Relaxed crystal structures

Ba7Bi3O2 (I4/mmm), relaxed in rev-vdW-DF2:
{"group": "I4/mmm", "cell": {"a": 5.346, "c": 29.226}, "sites": [["Ba", "2a", 0, 0, 0], ["Ba", "4e", 0, 0, 0.2], ["Ba", "8g", 0, 0.5, 0.0951], ["Bi", "2b", 0, 0, 0.5], ["Bi", "4e", 0, 0, 0.3208], ["O", "4e", 0, 0, 0.0927]]}

Ba6Sb3O2 (I4/mmm), relaxed in rev-vdW-DF2:
{"group": "I4/mmm", "cell": {"a": 5.271, "c": 27.872}, "sites": [["Ba", "4e", 0, 0, 0.3043], ["Ba", "8g", 0, 0.5, 0.0852], ["Sb", "2a", 0, 0, 0], ["Sb", "4e", 0, 0, 0.1742], ["O", "4e", 0, 0, 0.3948]]}

Ba5YO6 (C2/m), relaxed in rev-vdW-DF2:
{"group": "C2/m", "cell": {"a": 6.591, "b": 11.446, "c": 6.545, "beta": 109.29}, "sites": [["Ba", "2a", 0, 0, 0], ["Ba", "4g", 0, 0.3341, 0], ["Ba", "4h", 0, 0.1672, 0.5], ["Y", "2d", 0, 0.5, 0.5], ["O", "4i", 0.2846, 0, 0.7285], ["O", "8j", 0.219, 0.3556, 0.7212]]}

Ba2CuO3 (Immm), relaxed in rev-vdW-DF2:
{"group": "Immm", "cell": {"a": 3.784, "b": 4.128, "c": 13.05}, "sites": [["Ba", "4i", 0, 0, 0.3543], ["Cu", "2a", 0, 0, 0], ["O", "2d", 0.5, 0, 0.5], ["O", "4i", 0, 0, 0.1482]]}

Ba2PdO3 (Immm), relaxed in rev-vdW-DF2:
{"group": "Immm", "cell": {"a": 3.826, "b": 4.106, "c": 13.295}, "sites": [["Ba", "4i", 0, 0, 0.3544], ["Pd", "2a", 0, 0, 0], ["O", "2d", 0.5, 0, 0.5], ["O", "4i", 0, 0, 0.1555]]}

NaBa2O (Cmme), relaxed in rev-vdW-DF2:
{"group": "Cmme", "cell": {"a": 6.547, "b": 15.077, "c": 6.921}, "sites": [["Na", "4g", 0, 0.25, 0.3093], ["Ba", "8m", 0, 0.0872, 0.8053], ["O", "4a", 0.25, 0, 0]]}

Ba7In3O2 (Cmmm), relaxed in rev-vdW-DF2:
{"group": "Cmmm", "cell": {"a": 5.399, "b": 26.429, "c": 5.506}, "sites": [["Ba", "2a", 0, 0, 0], ["Ba", "4i", 0, 0.2045, 0], ["Ba", "4i", 0, 0.4005, 0], ["Ba", "4j", 0, 0.1055, 0.5], ["In", "2c", 0.5, 0, 0.5], ["In", "4j", 0, 0.294, 0.5], ["O", "4i", 0, 0.104, 0]]}

Ba4GaO (P21/m), relaxed in rev-vdW-DF2:
{"group": "P2_1/m", "cell": {"a": 5.768, "b": 10.682, "c": 7.635, "beta": 91.38}, "sites": [["Ba", "2e", 0.2383, 0.25, 0.2815], ["Ba", "2e", 0.7504, 0.25, 0.6026], ["Ba", "4f", 0.2525, 0.0615, 0.8087], ["Ga", "2e", 0.7364, 0.25, 0.0271], ["O", "2e", 0.2073, 0.25, 0.6072]]}

Ba4HgO (Cmcm), relaxed in rev-vdW-DF2:
{"group": "Cmcm", "cell": {"a": 10.483, "b": 9.232, "c": 10.848}, "sites": [["Ba", "8f", 0, 0.2224, 0.0533], ["Ba", "8g", 0.1906, 0.528, 0.25], ["Hg", "4c", 0, 0.8838, 0.25], ["O", "4c", 0, 0.3659, 0.25]]}
